Relaxed crystal structures

NdCoSb2 (P4/nmm), relaxed in r2SCAN:
{"group": "P4/nmm", "origin": 2, "cell": {"a": 4.385, "c": 9.853}, "sites": [["Nd", "2c", 0.25, 0.25, 0.2397], ["Co", "2a", 0.75, 0.25, 0], ["Sb", "2b", 0.75, 0.25, 0.5], ["Sb", "2c", 0.25, 0.25, 0.8677]]}

MgCo (Fd-3m), relaxed in r2SCAN:
{"group": "Fd-3m", "origin": 2, "cell": {"a": 11.348}, "sites": [["Mg", "48f", 0.3244, 0.125, 0.125], ["Co", "16d", 0.5, 0.5, 0.5], ["Co", "32e", 0.2983, 0.2983, 0.2983]]}

Co9H7 (P-31m), relaxed in r2SCAN:
{"group": "P-31m", "cell": {"a": 4.49, "c": 6.612}, "sites": [["Co", "1a", 0, 0, 0], ["Co", "2c", "1/3", "2/3", 0], ["Co", "6k", 0.3398, 0, 0.3449], ["H", "6k", 0.6679, 0, 0.1678], ["H", "1b", 0, 0, 0.5]]}

LiCo2Al (I4/mmm), relaxed in r2SCAN:
{"group": "I4/mmm", "cell": {"a": 3.7, "c": 6.836}, "sites": [["Li", "2a", 0, 0, 0], ["Co", "4d", 0, 0.5, 0.25], ["Al", "2b", 0, 0, 0.5]]}

LiCo2Al (Fm-3m), no spin, relaxed in r2SCAN:
{"group": "Fm-3m", "cell": {"a": 5.589}, "sites": [["Li", "4a", 0, 0, 0], ["Co", "8c", 0.25, 0.25, 0.25], ["Al", "4b", 0.5, 0.5, 0.5]]}

ScCo2H (C2/m), relaxed in r2SCAN:
{"group": "C2/m", "cell": {"a": 8.641, "b": 4.659, "c": 5.16, "beta": 122.07}, "sites": [["Sc", "4i", 0.396, 0, 0.6577], ["Co", "2a", 0, 0, 0], ["Co", "2c", 0, 0, 0.5], ["Co", "4e", 0.25, 0.25, 0], ["H", "4i", 0.1264, 0, 0.3719]]}

LiMnCoSb (F-43m), relaxed in r2SCAN:
{"group": "F-43m", "cell": {"a": 6.032}, "sites": [["Mn", "4a", 0, 0, 0], ["Sb", "4b", 0.5, 0.5, 0.5], ["Co", "4c", 0.25, 0.25, 0.25], ["Li", "4d", 0.75, 0.75, 0.75]]}

MnCoGa2 (I4/mmm), relaxed in r2SCAN:
{"group": "I4/mmm", "cell": {"a": 3.804, "c": 7.235}, "sites": [["Mn", "2a", 0, 0, 0], ["Co", "2b", 0, 0, 0.5], ["Ga", "4d", 0, 0.5, 0.25]]}

Li2Mn2CoRhSb2 (P-4m2), relaxed in r2SCAN:
{"group": "P-4m2", "cell": {"a": 4.329, "c": 6.206}, "sites": [["Co", "1a", 0, 0, 0], ["Rh", "1c", 0.5, 0.5, 0.5], ["Li", "1b", 0.5, 0.5, 0], ["Li", "1d", 0, 0, 0.5], ["Mn", "2g", 0, 0.5, 0.2382], ["Sb", "2g", 0, 0.5, 0.7605]]}

MnCoB2 (Amm2), relaxed in r2SCAN:
{"group": "Amm2", "cell": {"a": 2.89, "b": 3.05, "c": 7.488}, "sites": [["Mn", "2a", 0, 0, 0.146], ["Co", "2b", 0.5, 0, 0.8564], ["B", "2a", 0, 0, 0.4329], ["B", "2b", 0.5, 0, 0.5671]]}

MnFe2CoB4 (Pm), relaxed in r2SCAN:
{"group": "Pm", "cell": {"a": 5.417, "b": 2.949, "c": 4.052, "beta": 89.25}, "sites": [["Mn", "1a", 0.177, 0, 0.125], ["Fe", "1a", 0.6692, 0, 0.3814], ["Fe", "1b", 0.3098, 0.5, 0.617], ["Co", "1b", 0.825, 0.5, 0.8845], ["B", "1a", 0.0209, 0, 0.6212], ["B", "1a", 0.5387, 0, 0.8819], ["B", "1b", 0.4676, 0.5, 0.1126], ["B", "1b", 0.9517, 0.5, 0.3914]]}

MgCo (P4/nmm), relaxed in r2SCAN:
{"group": "P4/nmm", "origin": 2, "cell": {"a": 2.978, "c": 6.965}, "sites": [["Co", "2c", 0.25, 0.25, 0.0787], ["Mg", "2c", 0.25, 0.25, 0.6726]]}

MgCo (P4/mmm), relaxed in r2SCAN:
{"group": "P4/mmm", "cell": {"a": 2.939, "c": 10.797}, "sites": [["Co", "1a", 0, 0, 0], ["Co", "2h", 0.5, 0.5, 0.1181], ["Mg", "2g", 0, 0, 0.2749], ["Mg", "1d", 0.5, 0.5, 0.5]]}
